Relaxed structures from a DFT study of Co(iPr-dad)2 adsorbed on Si-terminated CoSi2(111)

They can include metastable forms and reference structures, such as a clean host or a free molecule. Learned potentials proposed many of the starting structures, and made any amorphous part.

A slab (C16Co49H32N4Si96, net moment 0.4 μB), relaxed in rev-vdW-DF2 with the first 72 atoms held:
197
Lattice="13.1029 0 0 -6.5515 11.3475 0 0 0 32.5" pbc="T T F"
Si 4.368 0 6
Si 10.919 0 6
Si 1.092 1.891 6
Si 7.643 1.891 6
Si -2.184 3.783 6
Si 4.368 3.783 6
Si 1.092 5.674 6
Si 7.643 5.674 6
Si -2.184 7.565 6
Si 4.368 7.565 6
Si -5.46 9.456 6
Si 1.092 9.456 6
Co 2.184 0 6.772
Co 8.735 0 6.772
Co -1.092 1.891 6.772
Co 5.46 1.891 6.772
Co 2.184 3.783 6.772
Co 8.735 3.783 6.772
Co -1.092 5.674 6.772
Co 5.459 5.674 6.772
Co -4.368 7.565 6.772
Co 2.184 7.565 6.772
Co -1.092 9.456 6.772
Co 5.459 9.456 6.772
Si 0 0 7.544
Si 6.551 0 7.544
Si 3.276 1.891 7.544
Si 9.827 1.891 7.544
Si 0 3.783 7.544
Si 6.551 3.783 7.544
Si -3.276 5.674 7.544
Si 3.276 5.674 7.544
Si 0 7.565 7.544
Si 6.551 7.565 7.544
Si -3.276 9.456 7.544
Si 3.276 9.456 7.544
Si 2.184 0 9.088
Si 8.735 0 9.088
Si -1.092 1.891 9.088
Si 5.46 1.891 9.088
Si 2.184 3.783 9.088
Si 8.735 3.783 9.088
Si -1.092 5.674 9.088
Si 5.459 5.674 9.088
Si -4.368 7.565 9.088
Si 2.184 7.565 9.088
Si -1.092 9.456 9.088
Si 5.459 9.456 9.088
Co 0 0 9.861
Co 6.551 0 9.861
Co 3.276 1.891 9.861
Co 9.827 1.891 9.861
Co 0 3.783 9.861
Co 6.551 3.783 9.861
Co -3.276 5.674 9.861
Co 3.276 5.674 9.861
Co 0 7.565 9.861
Co 6.551 7.565 9.861
Co -3.276 9.456 9.861
Co 3.276 9.456 9.861
Si 4.368 0 10.633
Si 10.919 0 10.633
Si 1.092 1.891 10.633
Si 7.643 1.891 10.633
Si -2.184 3.783 10.633
Si 4.368 3.783 10.633
Si 1.092 5.674 10.633
Si 7.643 5.674 10.633
Si -2.184 7.565 10.633
Si 4.368 7.565 10.633
Si -5.46 9.456 10.633
Si 1.092 9.456 10.633
Si 3.273 1.889 12.185
Si 9.824 1.887 12.184
Si 0 3.778 12.185
Si 6.549 3.778 12.186
Si 3.273 5.669 12.18
Si 9.827 5.671 12.184
Si -0.001 7.561 12.186
Si 6.548 7.561 12.185
Si -3.278 9.455 12.185
Si 3.272 9.451 12.185
Si -0.003 11.344 12.184
Si 6.549 11.344 12.185
Co 4.365 0 12.941
Co 1.091 1.888 12.939
Co 7.64 1.886 12.939
Co 4.364 3.779 12.943
Co 10.919 3.779 12.934
Co 1.091 5.669 12.941
Co 7.644 5.671 12.938
Co -2.186 7.564 12.938
Co 4.364 7.561 12.941
Co 1.089 9.454 12.938
Co 7.641 9.452 12.939
Co 4.364 11.343 12.939
Si 5.458 1.888 13.725
Si 12.009 1.888 13.72
Si 2.182 3.78 13.727
Si 8.735 3.778 13.716
Si -1.094 5.672 13.716
Si 5.458 5.67 13.712
Si 2.181 7.56 13.722
Si 8.734 7.564 13.722
Si -1.094 9.455 13.723
Si 5.458 9.454 13.716
Si -4.369 11.346 13.723
Si 2.182 11.343 13.725
Si -2.18 3.782 15.249
Si 4.365 0.001 15.257
Si 10.915 0.003 15.254
Si 1.092 1.892 15.254
Si 7.648 1.883 15.251
Si 4.36 3.783 15.26
Si 1.093 5.669 15.258
Si 7.651 5.677 15.251
Si -2.188 7.568 15.253
Si 4.364 7.562 15.257
Si -5.458 9.457 15.254
Si 1.09 9.457 15.252
Co 5.456 1.887 16.03
Co 12.008 1.888 16.022
Co 2.182 3.781 16.034
Co 8.743 3.781 16.016
Co -1.095 5.674 16.013
Co 5.46 5.671 16.006
Co -4.368 7.564 16.029
Co 2.181 7.556 16.026
Co -1.096 9.46 16.027
Co 5.455 9.459 16.016
Co -4.369 11.345 16.027
Co 2.182 11.343 16.033
Si 6.566 3.767 16.648
Si 0.003 0.002 16.694
Si 3.272 1.888 16.714
Si 9.824 1.892 16.708
Si -0.007 3.776 16.7
Si -3.273 5.671 16.71
Si 3.277 5.675 16.741
Si -0.005 7.574 16.678
Si 6.546 7.573 16.684
Si 3.269 9.444 16.688
Si -3.278 9.455 16.715
Si 0 11.344 16.719
H 6.879 5.555 18.723
H 4.785 4.109 18.916
H 0.544 5.931 18.875
H 10.769 0.166 19.036
H 2.305 4.731 19.278
C 4.483 5.012 19.457
H 3.204 9.322 19.491
H 5.481 10.365 19.543
C 3.115 5.403 19.565
C 6.783 5.588 19.829
H 8.641 6.672 19.924
H 7.206 7.718 19.931
C 4.59 10.914 19.881
H 6.706 3.403 19.968
H 8.336 4.098 20.032
C 0.448 6.102 19.956
H 1.441 8 20.028
H 1.843 11.285 20.03
N 5.342 5.795 20.087
H -0.53 6.58 20.12
N 2.918 6.555 20.206
C 7.616 6.769 20.312
C 7.296 4.245 20.359
C 3.504 9.946 20.352
H 0.434 5.124 20.465
C 1.544 7.008 20.507
H 11.436 0.258 20.686
C 2.267 10.695 20.857
Co 4.483 7.238 20.986
H 1.494 10.005 21.222
N 4.048 9.004 21.349
H 7.661 6.829 21.409
H 7.267 4.205 21.459
H 9.077 0.042 21.672
C 1.365 7.169 22.022
H 0.369 7.584 22.234
H 1.441 6.187 22.513
H 2.124 7.833 22.454
C 4.537 9.481 22.493
N 5.33 7.337 22.649
H 6.412 5.582 22.683
H 4.005 5.023 22.781
H 4.455 10.532 22.774
C 5.202 8.513 23.265
C 5.775 6.142 23.383
C 4.558 5.264 23.7
H 4.88 4.324 24.172
H 5.565 8.694 24.276
H 3.877 5.79 24.388
H 7.439 7.109 24.417
C 6.597 6.436 24.636
H 7.006 5.493 25.023
H 5.987 6.883 25.436

A slab (C16Co49H32N4Si96, net moment 1.6 μB), relaxed in rev-vdW-DF2 with the first 72 atoms held:
197
Lattice="13.1029 0 0 -6.5515 11.3475 0 0 0 32.5" pbc="T T F"
Si 4.368 0 6
Si 10.919 0 6
Si 1.092 1.891 6
Si 7.643 1.891 6
Si -2.184 3.783 6
Si 4.368 3.783 6
Si 1.092 5.674 6
Si 7.643 5.674 6
Si -2.184 7.565 6
Si 4.368 7.565 6
Si -5.46 9.456 6
Si 1.092 9.456 6
Co 2.184 0 6.772
Co 8.735 0 6.772
Co -1.092 1.891 6.772
Co 5.46 1.891 6.772
Co 2.184 3.783 6.772
Co 8.735 3.783 6.772
Co -1.092 5.674 6.772
Co 5.459 5.674 6.772
Co -4.368 7.565 6.772
Co 2.184 7.565 6.772
Co -1.092 9.456 6.772
Co 5.459 9.456 6.772
Si 0 0 7.544
Si 6.551 0 7.544
Si 3.276 1.891 7.544
Si 9.827 1.891 7.544
Si 0 3.783 7.544
Si 6.551 3.783 7.544
Si -3.276 5.674 7.544
Si 3.276 5.674 7.544
Si 0 7.565 7.544
Si 6.551 7.565 7.544
Si -3.276 9.456 7.544
Si 3.276 9.456 7.544
Si 2.184 0 9.088
Si 8.735 0 9.088
Si -1.092 1.891 9.088
Si 5.46 1.891 9.088
Si 2.184 3.783 9.088
Si 8.735 3.783 9.088
Si -1.092 5.674 9.088
Si 5.459 5.674 9.088
Si -4.368 7.565 9.088
Si 2.184 7.565 9.088
Si -1.092 9.456 9.088
Si 5.459 9.456 9.088
Co 0 0 9.861
Co 6.551 0 9.861
Co 3.276 1.891 9.861
Co 9.827 1.891 9.861
Co 0 3.783 9.861
Co 6.551 3.783 9.861
Co -3.276 5.674 9.861
Co 3.276 5.674 9.861
Co 0 7.565 9.861
Co 6.551 7.565 9.861
Co -3.276 9.456 9.861
Co 3.276 9.456 9.861
Si 4.368 0 10.633
Si 10.919 0 10.633
Si 1.092 1.891 10.633
Si 7.643 1.891 10.633
Si -2.184 3.783 10.633
Si 4.368 3.783 10.633
Si 1.092 5.674 10.633
Si 7.643 5.674 10.633
Si -2.184 7.565 10.633
Si 4.368 7.565 10.633
Si -5.46 9.456 10.633
Si 1.092 9.456 10.633
Si 3.274 1.885 12.182
Si 9.826 1.887 12.185
Si -0.003 3.779 12.185
Si 6.549 3.778 12.185
Si 3.273 5.669 12.185
Si 9.823 5.67 12.185
Si -0.003 7.562 12.185
Si 6.55 7.56 12.186
Si -3.278 9.452 12.185
Si 3.276 9.45 12.185
Si -0.001 11.343 12.185
Si 6.551 11.343 12.185
Co 1.091 1.887 12.941
Co 7.644 1.888 12.938
Co 4.365 3.778 12.943
Co 10.916 3.78 12.938
Co 1.089 5.673 12.939
Co 7.64 5.668 12.942
Co -2.187 7.561 12.936
Co 4.366 7.558 12.942
Co 1.092 9.452 12.937
Co 7.642 9.452 12.939
Co -2.185 11.342 12.938
Co 4.367 11.343 12.937
Si 5.458 1.887 13.715
Si 12.008 1.888 13.718
Si 2.181 3.78 13.713
Si 8.733 3.779 13.724
Si -1.096 5.671 13.721
Si 5.458 5.669 13.725
Si 2.183 7.562 13.724
Si 8.734 7.562 13.722
Si -1.092 9.451 13.719
Si 5.459 9.453 13.722
Si -4.368 11.345 13.724
Si 2.184 11.344 13.722
Si 1.091 1.886 15.257
Si 7.647 1.891 15.253
Si 4.365 3.776 15.262
Si 10.913 3.784 15.251
Si 1.088 5.684 15.253
Si 7.647 5.671 15.258
Si -2.186 7.566 15.251
Si 4.367 7.566 15.258
Si -5.455 9.458 15.254
Si 1.096 9.453 15.251
Si -2.184 11.339 15.253
Si 4.369 11.345 15.253
Co 5.457 1.882 16.012
Co 12.007 1.886 16.019
Co 2.175 3.784 16.008
Co 8.736 3.78 16.031
Co -1.098 5.679 16.024
Co 5.459 5.666 16.03
Co -4.367 7.565 16.025
Co 2.183 7.568 16.03
Co -1.09 9.449 16.021
Co 5.462 9.455 16.024
Co -4.366 11.345 16.031
Co 2.189 11.345 16.026
Si 0.003 0 16.707
Si 3.266 1.883 16.714
Si 9.826 1.888 16.713
Si -0.021 3.784 16.666
Si 6.554 3.772 16.703
Si 3.274 5.678 16.694
Si 9.826 5.672 16.714
Si -0.002 7.564 16.715
Si 6.552 7.561 16.686
Si -3.271 9.456 16.713
Si 3.278 9.457 16.715
Si 0.009 11.337 16.674
H 5.253 0.481 18.815
H 4.372 2.918 18.99
H 1.985 3.859 19.064
H -5.245 9.791 19.223
H 12.134 0.989 19.439
C 3.545 2.336 19.41
H -0.221 3.358 19.437
H 8.105 7.345 19.446
H 5.785 8.443 19.408
C 2.231 2.893 19.516
C 5.055 0.542 19.91
H -2.285 9.874 19.946
N 3.738 1.176 20.041
H 6.219 2.394 20.089
H 5.545 10.042 20.143
N 1.342 2.187 20.186
C 6.093 9.094 20.24
C 7.607 9.319 20.189
H 7.151 0.901 20.314
C -0.02 2.727 20.327
C 8.369 7.993 20.295
H -3.647 8.153 20.271
H -0.543 9.989 20.29
C 12.069 1.591 20.357
H 11.048 1.995 20.43
C 6.183 1.382 20.52
C -1.518 10.471 20.459
Co 2.18 0.692 21.062
H 12.252 0.936 21.224
H 8.115 7.464 21.227
H 5.793 8.609 21.182
N -5.05 10.27 21.229
H 0.61 4.429 21.538
H -1.739 10.465 21.538
H 6.063 1.471 21.61
C -0.116 3.604 21.577
H -1.125 4.035 21.656
H 4.053 2.734 22.342
H 0.078 3.005 22.481
C -5.245 9.951 22.509
H 7.335 9.041 22.811
N 2.456 0.572 22.929
H 2.461 3.306 22.895
C 3.399 2.838 23.22
C -4.72 10.858 23.444
H 5.128 0.666 23.493
C 3.146 1.479 23.862
H 3.891 3.508 23.939
C 4.453 0.839 24.344
H -4.801 10.711 24.526
H 2.484 1.62 24.739
H -2.285 11.219 24.831
H 4.961 1.499 25.062

A slab (C16Co49H32N4Si96, net moment 0.2 μB), relaxed in rev-vdW-DF2 with the first 72 atoms held:
197
Lattice="13.1029 0 0 -6.5515 11.3475 0 0 0 32.5" pbc="T T F"
Si 4.368 0 6
Si 10.919 0 6
Si 1.092 1.891 6
Si 7.643 1.891 6
Si -2.184 3.783 6
Si 4.368 3.783 6
Si 1.092 5.674 6
Si 7.643 5.674 6
Si -2.184 7.565 6
Si 4.368 7.565 6
Si -5.46 9.456 6
Si 1.092 9.456 6
Co 2.184 0 6.772
Co 8.735 0 6.772
Co -1.092 1.891 6.772
Co 5.46 1.891 6.772
Co 2.184 3.783 6.772
Co 8.735 3.783 6.772
Co -1.092 5.674 6.772
Co 5.459 5.674 6.772
Co -4.368 7.565 6.772
Co 2.184 7.565 6.772
Co -1.092 9.456 6.772
Co 5.459 9.456 6.772
Si 0 0 7.544
Si 6.551 0 7.544
Si 3.276 1.891 7.544
Si 9.827 1.891 7.544
Si 0 3.783 7.544
Si 6.551 3.783 7.544
Si -3.276 5.674 7.544
Si 3.276 5.674 7.544
Si 0 7.565 7.544
Si 6.551 7.565 7.544
Si -3.276 9.456 7.544
Si 3.276 9.456 7.544
Si 2.184 0 9.088
Si 8.735 0 9.088
Si -1.092 1.891 9.088
Si 5.46 1.891 9.088
Si 2.184 3.783 9.088
Si 8.735 3.783 9.088
Si -1.092 5.674 9.088
Si 5.459 5.674 9.088
Si -4.368 7.565 9.088
Si 2.184 7.565 9.088
Si -1.092 9.456 9.088
Si 5.459 9.456 9.088
Co 0 0 9.861
Co 6.551 0 9.861
Co 3.276 1.891 9.861
Co 9.827 1.891 9.861
Co 0 3.783 9.861
Co 6.551 3.783 9.861
Co -3.276 5.674 9.861
Co 3.276 5.674 9.861
Co 0 7.565 9.861
Co 6.551 7.565 9.861
Co -3.276 9.456 9.861
Co 3.276 9.456 9.861
Si 4.368 0 10.633
Si 10.919 0 10.633
Si 1.092 1.891 10.633
Si 7.643 1.891 10.633
Si -2.184 3.783 10.633
Si 4.368 3.783 10.633
Si 1.092 5.674 10.633
Si 7.643 5.674 10.633
Si -2.184 7.565 10.633
Si 4.368 7.565 10.633
Si -5.46 9.456 10.633
Si 1.092 9.456 10.633
Si 3.272 1.889 12.185
Si 9.824 1.888 12.185
Si -0.003 3.781 12.184
Si 6.549 3.78 12.186
Si 3.272 5.669 12.185
Si 9.825 5.672 12.185
Si -0.003 7.56 12.186
Si 6.548 7.561 12.184
Si -3.279 9.451 12.184
Si 3.274 9.452 12.185
Si -0.001 11.342 12.184
Si 6.548 11.343 12.186
Co 1.087 1.891 12.937
Co 7.64 1.886 12.939
Co 4.364 3.779 12.941
Co 10.918 3.78 12.937
Co 1.089 5.67 12.94
Co 7.642 5.673 12.94
Co -2.187 7.562 12.943
Co 4.365 7.561 12.937
Co 7.64 9.45 12.939
Co 1.091 9.452 12.939
Co -2.185 11.344 12.938
Co 4.364 11.344 12.939
Si 5.458 1.889 13.719
Si 12.007 1.888 13.723
Si 2.18 3.78 13.728
Si 8.734 3.781 13.714
Si -1.094 5.67 13.725
Si 5.458 5.672 13.722
Si 2.182 7.561 13.724
Si 8.734 7.564 13.732
Si -1.092 9.454 13.719
Si 5.456 9.452 13.722
Si -4.371 11.345 13.71
Si 2.181 11.344 13.725
Si 1.086 1.897 15.252
Si 7.648 1.885 15.253
Si -2.182 3.781 15.253
Si 4.358 3.787 15.254
Si 1.091 5.67 15.255
Si 7.647 5.683 15.255
Si -2.187 7.564 15.258
Si 4.365 7.562 15.252
Si 1.095 9.456 15.254
Si 7.64 9.451 15.253
Si -2.185 11.345 15.252
Si 4.363 11.346 15.255
Co 2.178 0 16.003
Co 5.454 1.889 16.024
Co 12.007 1.889 16.027
Co 2.178 3.782 16.038
Co 8.737 3.781 16.01
Co -1.096 5.67 16.03
Co 5.457 5.675 16.025
Co -4.367 7.567 16.046
Co 2.183 7.56 16.027
Co 5.456 9.448 16.026
Co -1.091 9.456 16.019
Co 2.182 11.342 16.032
Si 6.55 0.009 16.707
Si 3.272 1.889 16.687
Si 9.824 1.891 16.712
Si -0.007 3.779 16.72
Si 6.553 3.783 16.651
Si 3.274 5.673 16.719
Si 9.825 5.668 16.716
Si 0 7.555 16.683
Si 6.548 7.562 16.72
Si 3.275 9.449 16.707
Si -3.276 9.47 16.699
Si 6.541 11.339 16.683
H 0.366 9.435 18.725
H 1.43 1.095 18.865
H 5.481 3.216 19.275
H 7.27 4.968 19.251
H -2.172 8.778 19.385
H 7.941 3.377 19.689
H -4.156 10.441 19.659
H 4.834 5.513 19.805
C 0.354 9.514 19.835
C -2.042 9.795 19.763
H 2.49 9.772 19.825
H 1.594 11.303 19.844
C 1.385 1.333 19.938
C -3.121 10.721 19.863
H 3.148 2.544 20.032
C 7.264 4.178 20.018
H -0.531 7.512 20.033
H 1.238 7.556 20.003
H 0.755 2.228 20.05
N -0.874 10.276 20.15
N 3.789 0.592 20.238
C 5.84 3.65 20.225
C 1.608 10.278 20.246
C 0.345 8.081 20.376
H 0.884 0.505 20.463
C 2.766 1.627 20.513
C 4.887 4.782 20.626
Co 5.584 0.715 20.793
H 3.871 4.411 20.822
H 7.657 4.609 20.953
N 5.842 2.537 21.195
H 1.725 10.332 21.338
H 5.244 5.306 21.526
H 0.366 8.059 21.477
C 2.67 1.861 22.025
H 1.981 2.695 22.225
C 6.238 2.768 22.441
N 6.279 0.474 22.498
H 2.27 0.96 22.517
H 3.645 2.097 22.466
H -0.091 9.767 22.489
H 6.444 3.773 22.818
H -2.472 10.311 22.854
C 6.406 1.603 23.207
C -0.34 10.538 23.226
C -1.773 10.282 23.702
H 1.679 10.714 24.036
H -1.844 9.293 24.18
H 6.599 1.607 24.28
C 0.67 10.436 24.371
H -2.082 11.046 24.432
H 0.701 9.397 24.729
H 0.398 11.068 25.228

A slab (C16Co49H32N4Si96, net moment 1.4 μB), relaxed in rev-vdW-DF2 with the first 72 atoms held:
197
Lattice="13.1029 0 0 -6.5515 11.3475 0 0 0 32.5" pbc="T T F"
Si 4.368 0 6
Si 10.919 0 6
Si 1.092 1.891 6
Si 7.643 1.891 6
Si -2.184 3.783 6
Si 4.368 3.783 6
Si 1.092 5.674 6
Si 7.643 5.674 6
Si -2.184 7.565 6
Si 4.368 7.565 6
Si -5.46 9.456 6
Si 1.092 9.456 6
Co 2.184 0 6.772
Co 8.735 0 6.772
Co -1.092 1.891 6.772
Co 5.46 1.891 6.772
Co 2.184 3.783 6.772
Co 8.735 3.783 6.772
Co -1.092 5.674 6.772
Co 5.459 5.674 6.772
Co -4.368 7.565 6.772
Co 2.184 7.565 6.772
Co -1.092 9.456 6.772
Co 5.459 9.456 6.772
Si 0 0 7.544
Si 6.551 0 7.544
Si 3.276 1.891 7.544
Si 9.827 1.891 7.544
Si 0 3.783 7.544
Si 6.551 3.783 7.544
Si -3.276 5.674 7.544
Si 3.276 5.674 7.544
Si 0 7.565 7.544
Si 6.551 7.565 7.544
Si -3.276 9.456 7.544
Si 3.276 9.456 7.544
Si 2.184 0 9.088
Si 8.735 0 9.088
Si -1.092 1.891 9.088
Si 5.46 1.891 9.088
Si 2.184 3.783 9.088
Si 8.735 3.783 9.088
Si -1.092 5.674 9.088
Si 5.459 5.674 9.088
Si -4.368 7.565 9.088
Si 2.184 7.565 9.088
Si -1.092 9.456 9.088
Si 5.459 9.456 9.088
Co 0 0 9.861
Co 6.551 0 9.861
Co 3.276 1.891 9.861
Co 9.827 1.891 9.861
Co 0 3.783 9.861
Co 6.551 3.783 9.861
Co -3.276 5.674 9.861
Co 3.276 5.674 9.861
Co 0 7.565 9.861
Co 6.551 7.565 9.861
Co -3.276 9.456 9.861
Co 3.276 9.456 9.861
Si 4.368 0 10.633
Si 10.919 0 10.633
Si 1.092 1.891 10.633
Si 7.643 1.891 10.633
Si -2.184 3.783 10.633
Si 4.368 3.783 10.633
Si 1.092 5.674 10.633
Si 7.643 5.674 10.633
Si -2.184 7.565 10.633
Si 4.368 7.565 10.633
Si -5.46 9.456 10.633
Si 1.092 9.456 10.633
Si 3.273 1.886 12.186
Si 9.826 1.886 12.186
Si 0 3.778 12.185
Si 6.549 3.777 12.181
Si 3.273 5.67 12.186
Si 9.825 5.667 12.185
Si -0.001 7.561 12.186
Si 6.548 7.561 12.185
Si -3.28 9.449 12.185
Si 3.273 9.455 12.185
Si -0.003 11.343 12.185
Si 6.549 11.344 12.186
Co 1.091 1.888 12.941
Co 7.642 1.885 12.939
Co 4.364 3.778 12.94
Co 10.921 3.777 12.937
Co 1.09 5.669 12.94
Co 7.641 5.67 12.939
Co -2.186 7.558 12.939
Co 4.364 7.565 12.938
Co 1.09 9.454 12.939
Co 7.638 9.451 12.94
Co -2.189 11.339 12.935
Co 4.365 11.343 12.942
Si 5.458 1.887 13.713
Si 12.01 1.887 13.725
Si 2.182 3.779 13.727
Si 8.734 3.778 13.714
Si -1.094 5.669 13.723
Si 5.457 5.67 13.71
Si 2.181 7.562 13.722
Si 8.733 7.562 13.718
Si -1.093 9.451 13.72
Si 5.457 9.453 13.727
Si -4.371 11.344 13.722
Si 2.183 11.343 13.727
Si -2.185 11.344 15.25
Si 1.091 1.89 15.258
Si 7.642 1.888 15.257
Si -2.179 3.781 15.252
Si 4.37 3.777 15.258
Si 1.087 5.672 15.255
Si 7.644 5.673 15.255
Si -2.181 7.561 15.254
Si 4.366 7.57 15.254
Si 1.091 9.456 15.255
Si 7.639 9.457 15.256
Si 4.369 11.344 15.258
Co -1.09 1.889 16.029
Co 5.457 1.884 16.007
Co 2.183 3.778 16.033
Co 8.736 3.778 16.011
Co -1.093 5.669 16.029
Co 5.458 5.672 16.004
Co -4.367 7.565 16.02
Co 2.18 7.566 16.025
Co -1.093 9.45 16.022
Co 5.457 9.454 16.034
Co -4.371 11.345 16.024
Co 2.182 11.343 16.032
Si 3.278 1.883 16.708
Si 9.829 1.886 16.689
Si -0.003 3.78 16.72
Si 6.556 3.783 16.719
Si 3.265 5.674 16.673
Si 9.822 5.666 16.693
Si 0 7.561 16.713
Si 6.551 7.559 16.697
Si -3.275 9.459 16.688
Si 3.273 9.451 16.72
Si -0.006 11.341 16.702
Si 6.55 11.346 16.718
H 4.84 3.577 18.902
H 6.913 2.04 18.983
H 4.451 6.019 18.951
H 10.366 4.047 19.25
H -2.255 7.983 19.152
H 8.509 7.187 19.252
C 5.763 3.882 19.408
H 9.102 1.909 19.451
C 6.901 3.022 19.47
H -4.25 9.591 19.492
H -2.317 6.344 19.842
H 5.917 7.73 19.901
C 4.71 5.938 20.03
C -2.598 7.391 20.015
N 5.851 5.013 20.103
H 11.271 2.854 20.216
N 7.913 3.452 20.21
C 10.368 3.482 20.194
C -4.113 7.543 20.18
C 9.119 2.615 20.305
H 3.202 4.393 20.397
H 4.241 8.007 20.432
C -4.505 9.008 20.392
C 5.1 7.324 20.515
H 2.624 6.061 20.598
H 7.52 9.113 20.574
C 3.481 5.392 20.763
H -2.065 7.755 20.908
H 10.415 4.198 21.031
Co 7.487 5.073 21.116
H -3.963 9.45 21.242
N 8.472 6.677 21.256
C 9.108 1.806 21.603
H 5.436 7.296 21.564
H 8.22 1.16 21.66
H 10.003 1.169 21.655
H 3.668 5.329 21.846
H 9.111 2.48 22.475
H 5.234 3.531 22.456
C 8.827 6.922 22.519
H -3.566 7.708 22.786
H 6.669 2.562 22.864
N 7.339 5.212 22.989
C 5.899 3.226 23.277
C 8.201 6.108 23.478
H 4.782 5.736 23.761
C 6.521 4.447 23.944
H 5.306 2.659 24.009
C 5.446 5.356 24.551
H 8.384 6.201 24.553
H 7.19 4.104 24.759
H 5.894 6.218 25.063
H 4.837 4.797 25.278
